Relaxed structures: P63/mmc BaNiO3(11-20) on I4/mmm Ba2HfS4(001)

1 cell of BaNiO3(11-20) on 2 of Ba2HfS4(001), with [0001] along [010]; the film is strained by +3.3% and +1.2% in the plane and −0.9% along its normal. The learned potential PET-MAD placed the film on the substrate, for up to three pairs of terminations. DFT then relaxed up to 6 Å on each side of the interface, with the rest of the substrate held and the rest of the film rigid, and the same atoms of each slab alone.

The interface (28 Ba, 6 Hf, 16 Ni, 48 O and 24 S atoms), relaxed in r2SCAN+rVV10:
122
Lattice="4.9221 0 0 0 9.8442 0 0 0 57.6" pbc="T T F"
S 4.919 4.919 6.539
S 4.919 9.841 6.539
Ba 2.464 2.459 6.958
Ba 2.464 7.381 6.958
S 0.004 2.459 9.098
Hf 0.001 4.92 9.058
S 2.462 4.919 9.098
S 0.004 7.381 9.098
Hf 0.001 9.842 9.058
S 2.462 9.841 9.098
Ba 2.461 2.461 11.332
Ba 2.461 7.383 11.332
S 0 0 11.651
S 0 4.922 11.651
S 2.461 2.461 14.406
S 2.461 7.383 14.406
Ba 0 0 14.725
Ba 0 4.922 14.725
S 2.461 0 16.963
S 0 2.461 16.963
Hf 2.461 2.461 16.963
S 2.461 4.922 16.963
S 0 7.383 16.963
Hf 2.461 7.383 16.963
Ba 0 0 19.201
Ba 0 4.922 19.201
S 2.461 2.461 19.52
S 2.461 7.383 19.52
S 0 0 22.275
S 0 4.922 22.275
Ba 2.461 2.461 22.594
Ba 2.461 7.383 22.594
S 4.917 2.454 24.606
Hf 4.91 0.006 24.834
S 2.453 4.979 24.817
S 2.449 9.812 24.838
Hf 4.913 4.92 24.887
S 0 7.392 25.033
Ba 2.426 2.475 26.743
S 4.913 4.489 27.349
Ba 2.471 7.383 27.291
S 4.879 0.362 27.42
O 0.644 7.435 29.287
O 3.061 5.999 29.351
O 3.061 8.191 30.429
Ba 0.787 9.819 30.433
Ba 3.536 3.708 30.461
Ni 1.847 6.749 30.515
Ni 4.315 6.771 30.489
O 0.611 5.351 30.601
O 0.595 7.531 31.735
O 3.098 6.065 31.761
O 3.712 1.156 31.88
O 1.252 2.563 31.866
O 1.253 0.446 33.141
Ni 0.018 1.865 33.12
Ni 2.477 1.862 33.116
O 3.718 3.286 33.133
Ba 0.926 5.162 33.243
Ba 3.318 8.406 33.206
O 3.715 1.164 34.355
O 1.258 2.568 34.351
O 3.338 6.079 34.745
O 0.877 7.503 34.745
Ba 0.877 0.228 35.984
Ba 3.337 3.512 35.983
O 0.876 5.367 35.986
Ni 2.108 6.792 35.984
Ni 4.568 6.792 35.984
O 3.339 8.217 35.982
O 3.337 6.078 37.224
O 0.878 7.506 37.224
O 3.338 1.157 37.529
O 0.877 2.581 37.529
O 0.876 0.445 38.77
Ni 2.108 1.87 38.768
Ni 4.568 1.87 38.768
O 3.339 3.294 38.766
Ba 0.877 5.15 38.769
Ba 3.337 8.434 38.767
O 3.337 1.156 40.008
O 0.878 2.584 40.008
O 3.338 6.079 40.313
O 0.877 7.503 40.313
Ba 0.877 0.228 41.553
Ba 3.337 3.512 41.551
O 0.876 5.367 41.554
Ni 2.108 6.792 41.552
Ni 4.568 6.792 41.552
O 3.339 8.217 41.55
O 3.337 6.078 42.791
O 0.878 7.506 42.792
O 3.338 1.157 43.097
O 0.877 2.581 43.097
O 0.876 0.445 44.338
Ni 2.108 1.87 44.336
Ni 4.568 1.87 44.336
O 3.339 3.294 44.334
Ba 0.877 5.15 44.337
Ba 3.337 8.434 44.335
O 3.337 1.156 45.575
O 0.878 2.584 45.576
O 3.343 6.086 46.001
O 0.88 7.498 46
Ba 0.865 0.267 47.1
Ba 3.341 3.471 47.099
O 0.879 5.357 47.22
Ni 2.11 6.792 47.243
Ni 4.571 6.792 47.244
O 3.342 8.226 47.218
O 3.34 6.083 48.507
O 0.882 7.501 48.507
O 3.321 1.133 48.602
O 0.859 2.606 48.605
O 0.857 0.424 49.846
O 3.32 3.318 49.843
Ba 0.882 4.857 49.82
Ba 3.32 8.73 49.825
Ni 2.088 1.87 49.885
Ni 4.548 1.871 49.885
O 3.316 1.162 51.045
O 0.857 2.579 51.044

The strained slab of P63/mmc BaNiO3(11-20) alone (16 Ba, 16 Ni and 48 O atoms), relaxed in r2SCAN+rVV10:
80
Lattice="4.9221 0 0 0 9.8442 0 0 0 35.84" pbc="T T F"
O 3.136 6.056 7.071
O 0.675 7.46 7.072
Ni 1.904 6.749 8.232
Ni 4.365 6.768 8.232
Ba 3.354 3.784 8.267
O 0.664 5.317 8.265
O 3.125 8.2 8.265
Ba 0.892 9.733 8.266
O 3.131 6.019 9.515
O 0.67 7.498 9.515
O 3.757 1.135 9.63
O 1.296 2.537 9.63
O 1.295 0.417 10.895
Ni 0.059 1.841 10.876
Ni 2.52 1.832 10.876
O 3.756 3.256 10.895
Ba 0.896 5.168 10.972
Ba 3.357 8.349 10.971
O 3.76 1.135 12.109
O 1.299 2.538 12.109
O 3.352 6.046 12.51
O 0.891 7.47 12.51
Ba 0.891 0.194 13.75
Ba 3.352 3.479 13.748
Ni 2.122 6.759 13.75
Ni 4.583 6.759 13.75
O 3.354 8.184 13.748
O 0.89 5.334 13.751
O 3.352 6.045 14.989
O 0.892 7.473 14.989
O 3.352 1.124 15.294
O 0.891 2.548 15.294
O 0.89 0.412 16.535
Ni 2.122 1.837 16.534
Ni 4.583 1.837 16.534
O 3.354 3.261 16.532
Ba 0.891 5.117 16.534
Ba 3.352 8.401 16.532
O 3.352 1.123 17.773
O 0.892 2.551 17.773
O 3.352 6.046 18.078
O 0.891 7.47 18.078
Ba 0.891 0.194 19.318
Ba 3.352 3.479 19.317
O 0.89 5.334 19.319
Ni 2.122 6.759 19.318
Ni 4.583 6.759 19.318
O 3.354 8.184 19.316
O 3.352 6.045 20.557
O 0.892 7.473 20.557
O 3.352 1.124 20.862
O 0.891 2.548 20.862
O 0.89 0.412 22.103
Ni 2.122 1.837 22.102
Ni 4.583 1.837 22.102
O 3.354 3.261 22.1
Ba 0.891 5.117 22.102
Ba 3.352 8.401 22.101
O 3.352 1.123 23.341
O 0.892 2.551 23.341
O 3.357 6.053 23.766
O 0.894 7.465 23.766
Ba 0.88 0.234 24.865
Ba 3.355 3.438 24.864
O 0.893 5.324 24.985
Ni 2.124 6.759 25.008
Ni 4.586 6.759 25.01
O 3.357 8.193 24.983
O 3.354 6.05 26.273
O 0.896 7.468 26.272
O 3.335 1.1 26.367
O 0.873 2.573 26.37
O 0.872 0.391 27.611
Ni 2.103 1.837 27.65
O 3.334 3.285 27.608
Ba 0.896 4.824 27.585
Ba 3.334 8.697 27.59
Ni 4.562 1.838 27.651
O 3.33 1.129 28.811
O 0.871 2.546 28.809
